Relaxed surfaces of Nb6C5 (Pmmm)

Miller indices refer to the conventional cell with roughly a = 9.5 Å, b = 3.1 Å, c = 4.5 Å. A slab's termination, or an adsorbate's site, needn't be the most stable one. Unless it was free, the lattice is the bulk crystal's, which may come from another functional.

A (310) slab (20 C and 24 Nb atoms), relaxed in r2SCAN:
44
Lattice="4.491 0 0 0 13.3259 0 0 0 21.5315" pbc="T T F"
C 2.246 4.521 7.315
C 2.246 8.862 7.295
C 2.246 0.052 7.38
C 0 2.279 7.406
C 0 11.139 7.415
Nb 0 9.051 7.534
Nb 0 0.065 7.575
Nb 2.246 2.275 7.558
Nb 0 4.369 7.596
Nb 2.246 6.652 7.607
Nb 2.246 11.182 7.568
Nb 0 2.317 9.627
C 2.246 2.283 9.63
C 2.246 6.683 9.625
C 0 8.928 9.594
C 2.246 11.169 9.612
C 0 0.093 9.652
Nb 2.246 4.479 9.696
Nb 0 6.727 9.679
Nb 2.246 8.887 9.69
Nb 0 11.156 9.72
Nb 2.246 0.109 9.759
Nb 2.246 2.296 11.836
Nb 2.246 6.666 11.772
Nb 0 8.945 11.811
Nb 2.246 11.214 11.842
Nb 0 0.048 11.852
C 2.246 0.092 11.906
Nb 0 4.458 11.904
C 2.246 4.492 11.901
C 0 6.682 11.88
C 2.246 8.932 11.92
C 0 11.173 11.938
Nb 2.246 0.123 13.925
Nb 0 2.406 13.935
Nb 2.246 4.5 13.974
Nb 0 6.71 13.956
Nb 2.246 8.919 13.964
Nb 0 11.05 13.997
C 0 4.496 14.125
C 0 8.962 14.116
C 2.246 2.254 14.217
C 2.246 6.723 14.151
C 2.246 11.239 14.236

A (310) slab with O added as an adsorbate (40 C, 48 Nb and 1 O atoms), relaxed in r2SCAN with the first 44 atoms held:
89
Lattice="8.9821 0 0 0 13.3259 0 0 0 21.5315" pbc="T T F"
C 2.246 8.862 6.045
C 6.737 8.862 6.045
C 2.246 0.052 6.13
C 6.737 0.052 6.13
C 2.246 4.521 6.065
C 6.737 4.521 6.065
C 0 2.279 6.156
C 4.491 2.279 6.156
C 0 11.139 6.165
C 4.491 11.139 6.165
Nb 0 0.065 6.325
Nb 4.491 0.065 6.325
Nb 2.246 2.275 6.308
Nb 6.737 2.275 6.308
Nb 0 4.369 6.346
Nb 4.491 4.369 6.346
Nb 0 9.051 6.284
Nb 4.491 9.051 6.284
Nb 2.246 11.182 6.318
Nb 6.737 11.182 6.318
Nb 2.246 6.652 6.357
Nb 6.737 6.652 6.357
C 0 8.928 8.344
C 4.491 8.928 8.344
C 0 0.093 8.402
C 4.491 0.093 8.402
Nb 0 2.317 8.377
C 2.246 2.283 8.38
Nb 4.491 2.317 8.377
C 6.737 2.283 8.38
Nb 2.246 4.479 8.446
Nb 6.737 4.479 8.446
Nb 0 6.727 8.429
C 2.246 6.683 8.375
Nb 4.491 6.727 8.429
C 6.737 6.683 8.375
Nb 2.246 8.887 8.44
Nb 6.737 8.887 8.44
C 2.246 11.169 8.362
C 6.737 11.169 8.362
Nb 2.246 0.109 8.509
Nb 6.737 0.109 8.509
Nb 0 11.156 8.47
Nb 4.491 11.156 8.47
Nb 2.248 6.664 10.525
Nb 6.734 6.664 10.525
Nb 0 0.081 10.567
Nb 4.491 0.051 10.572
Nb 2.247 2.289 10.583
Nb 6.735 2.289 10.583
Nb 0 4.465 10.646
C 2.244 4.486 10.646
Nb 4.491 4.461 10.64
C 6.738 4.486 10.646
C 0 6.679 10.635
C 4.491 6.678 10.633
Nb 0 8.924 10.562
Nb 4.491 8.944 10.561
Nb 2.27 11.194 10.582
Nb 6.713 11.194 10.582
C 2.245 0.077 10.672
C 6.737 0.077 10.672
C 2.243 8.927 10.675
C 6.739 8.927 10.675
C 0 11.182 10.711
C 4.491 11.178 10.699
Nb 2.105 0.1 12.695
Nb 6.877 0.1 12.695
Nb 0 2.362 12.67
Nb 4.491 2.369 12.671
Nb 2.241 4.474 12.712
Nb 6.741 4.474 12.712
Nb 0 6.698 12.718
Nb 4.491 6.703 12.706
Nb 2.24 8.921 12.714
Nb 6.742 8.921 12.714
Nb 0 11.047 12.749
Nb 4.491 11.041 12.765
C 0 4.487 12.881
C 4.491 4.482 12.852
C 2.248 6.708 12.899
C 6.734 6.708 12.899
C 0 8.943 12.901
C 4.491 8.942 12.883
O 0 0.083 12.952
C 2.283 2.243 12.964
C 6.699 2.243 12.964
C 2.276 11.209 12.976
C 6.706 11.209 12.976
